Relaxed structures: Fm-3m Ag(100) on F-43m GaAs(100)

4 cells of Ag(100) on 2 of GaAs(100), with [01-1] along [001]; the film is strained by −2.1% and −2.1% in the plane and +2.9% along its normal. The learned potential PET-MAD placed the film on the substrate, for up to three pairs of terminations. DFT then relaxed up to 6 Å on each side of the interface, with the rest of the substrate held and the rest of the film rigid, and the same atoms of each slab alone.

The interface (24 Ag, 16 As and 16 Ga atoms), relaxed in r2SCAN+rVV10:
56
Lattice="3.9949 3.9949 0 -3.9949 3.9949 0 0 0 48" pbc="T T F"
Ga -3.994 3.994 7.443
As -0.006 2.286 7.538
As -0.003 5.702 7.538
Ga 1.994 1.995 9.045
Ga 1.993 5.991 9.044
As -2 3.992 10.493
As 1.999 3.991 10.492
Ga 0 0 11.9
Ga 0 3.995 11.9
As 0 1.998 13.313
As 0 5.992 13.313
Ga -1.998 1.998 14.725
Ga 1.998 1.998 14.725
As -1.998 3.995 16.138
As 1.997 3.995 16.138
Ga 0 0 17.55
Ga 0 3.995 17.55
As 0 1.998 18.963
As 0 5.992 18.963
Ga -1.998 1.998 20.375
Ga 1.998 1.998 20.375
As -1.998 3.995 21.787
As 1.997 3.995 21.787
Ga 0 0.001 23.209
Ga 0 3.994 23.188
As -0.001 2.013 24.611
As -0.001 5.977 24.608
Ga 1.998 1.999 26.033
Ga 1.994 5.993 26.033
As -2.282 3.996 27.46
As 2.276 3.996 27.461
Ga -0.003 3.971 28.248
Ag -0.007 1.9 30.066
Ag -1.976 3.958 30.114
Ag 1.964 3.957 30.115
Ag -0.006 6.018 30.084
Ag -0.007 3.957 32.179
Ag -2.006 5.956 32.184
Ag 1.993 5.955 32.184
Ag -0.006 7.954 32.186
Ag -0.007 1.96 34.294
Ag -2.003 3.958 34.252
Ag 1.989 3.958 34.252
Ag -0.007 5.956 34.293
Ag -0.006 3.958 36.365
Ag -2.004 5.956 36.365
Ag 1.991 5.956 36.365
Ag -0.006 7.953 36.365
Ag -0.011 1.956 38.473
Ag -2.009 3.954 38.473
Ag 1.986 3.954 38.473
Ag -0.011 5.952 38.473
Ag -0.012 3.955 40.545
Ag -2.009 5.952 40.545
Ag 1.986 5.952 40.545
Ag -0.012 7.95 40.545

The slab of F-43m GaAs(100) alone (16 As and 16 Ga atoms), relaxed in r2SCAN+rVV10:
32
Lattice="3.9949 3.9949 0 -3.9949 3.9949 0 0 0 33.6" pbc="T T F"
Ga -3.994 3.994 6.695
As -0.006 2.286 6.79
As -0.003 5.702 6.789
Ga 1.994 1.995 8.297
Ga 1.993 5.991 8.296
As -2 3.992 9.745
As 1.999 3.991 9.743
Ga 0 0 11.152
Ga 0 3.995 11.152
As 0 1.998 12.565
As 0 5.992 12.565
Ga -1.998 1.998 13.977
Ga 1.998 1.998 13.977
As -1.998 3.995 15.389
As 1.997 3.995 15.389
Ga 0 0 16.802
Ga 0 3.995 16.802
As 0 1.998 18.214
As 0 5.992 18.214
Ga -1.998 1.998 19.627
Ga 1.998 1.998 19.627
As -1.998 3.995 21.039
As 1.997 3.995 21.039
Ga 0 3.997 22.45
Ga 0 0.002 22.452
As 0.001 2.001 23.86
As 0 5.993 23.861
Ga -1.997 2.001 25.296
Ga 1.998 2.001 25.296
As -2.284 3.998 26.812
As 2.284 3.998 26.812
Ga 0 3.999 26.956

The strained slab of Fm-3m Ag(100) alone (24 Ag atoms), relaxed in r2SCAN+rVV10:
24
Lattice="3.9949 3.9949 0 -3.9949 3.9949 0 0 0 24" pbc="T T F"
Ag -0.009 1.959 6.771
Ag -2.007 3.957 6.771
Ag 1.988 3.957 6.771
Ag -0.009 5.954 6.771
Ag -0.009 3.956 8.843
Ag -2.007 5.954 8.843
Ag 1.989 5.954 8.843
Ag -0.009 7.951 8.843
Ag -0.007 1.959 10.95
Ag -2.005 3.957 10.95
Ag 1.99 3.957 10.95
Ag -0.007 5.954 10.95
Ag -0.006 3.957 13.05
Ag -2.003 5.955 13.05
Ag 1.992 5.955 13.05
Ag -0.006 7.952 13.05
Ag -0.011 1.956 15.158
Ag -2.008 3.953 15.158
Ag 1.987 3.953 15.158
Ag -0.011 5.951 15.158
Ag -0.011 3.954 17.23
Ag -2.008 5.952 17.23
Ag 1.987 5.952 17.23
Ag -0.011 7.949 17.23

The interface (24 Ag, 16 As and 16 Ga atoms), relaxed in r2SCAN+rVV10:
56
Lattice="3.9949 3.9949 0 -3.9949 3.9949 0 0 0 48" pbc="T T F"
As 0.002 5.972 6.741
Ga -1.498 5.989 8.526
Ga 1.494 5.989 8.533
As -1.999 3.994 9.852
As 1.998 3.991 9.854
Ga 0 0.022 11.286
Ga -0.001 3.974 11.284
As 0 1.998 12.7
As 0 5.992 12.7
Ga -1.998 1.998 14.113
Ga 1.998 1.998 14.113
As -1.998 3.995 15.525
As 1.997 3.995 15.525
Ga 0 0 16.938
Ga 0 3.995 16.938
As 0 1.998 18.35
As 0 5.992 18.35
Ga -1.998 1.998 19.762
Ga 1.998 1.998 19.762
As -1.998 3.995 21.175
As 1.997 3.995 21.175
Ga 0 0 22.587
Ga 0 3.995 22.587
As 0.019 1.998 23.959
As -0.015 5.992 24.018
Ga -1.947 1.998 25.364
Ga 1.949 1.998 25.44
As -2.026 3.954 26.814
As 1.969 4.037 26.813
Ga -0.044 4.308 28.243
Ga -0.044 7.679 28.244
As 0.418 1.999 29.214
Ag -1.093 5.994 30.126
Ag -1.603 2.001 30.872
Ag 0.563 3.924 30.949
Ag -3.434 4.071 30.95
Ag 0.482 5.995 32.9
Ag 0.527 2 32.988
Ag -1.475 4.016 32.958
Ag 2.52 3.98 32.958
Ag -1.488 2.001 35.045
Ag -3.478 3.99 35.026
Ag 0.517 4.006 35.026
Ag -1.475 5.995 35.056
Ag 0.517 2.001 37.14
Ag -1.481 3.998 37.14
Ag 2.514 3.998 37.14
Ag 0.517 5.996 37.14
Ag -1.486 1.996 39.248
Ag -3.483 3.994 39.248
Ag 0.512 3.994 39.248
Ag -1.486 5.991 39.248
Ag 0.512 1.997 41.319
Ag -1.486 3.995 41.319
Ag 2.509 3.995 41.319
Ag 0.512 5.992 41.319

The slab of F-43m GaAs(100) alone (16 As and 16 Ga atoms), relaxed in r2SCAN+rVV10:
32
Lattice="3.9949 3.9949 0 -3.9949 3.9949 0 0 0 38.4" pbc="T T F"
As 0.002 5.972 7.589
Ga -1.498 5.989 9.374
Ga 1.494 5.989 9.381
As -1.999 3.994 10.701
As 1.998 3.991 10.702
Ga 0 0.022 12.134
Ga -0.001 3.974 12.133
As 0 1.998 13.549
As 0 5.992 13.549
Ga -1.998 1.998 14.961
Ga 1.998 1.998 14.961
As -1.998 3.995 16.373
As 1.997 3.995 16.373
Ga 0 0 17.786
Ga 0 3.995 17.786
As 0 1.998 19.198
As 0 5.992 19.198
Ga -1.998 1.998 20.611
Ga 1.998 1.998 20.611
As -1.998 3.995 22.023
As 1.997 3.995 22.023
Ga 0 0 23.436
Ga 0 3.995 23.436
As 0.004 5.993 24.835
As -0.006 1.998 24.853
Ga -1.98 5.994 26.247
Ga 1.976 5.994 26.268
As -1.991 4.008 27.691
As 2.006 3.985 27.691
Ga 0.008 0.52 29.026
Ga 0.009 3.479 29.024
As -0.11 2 30.81
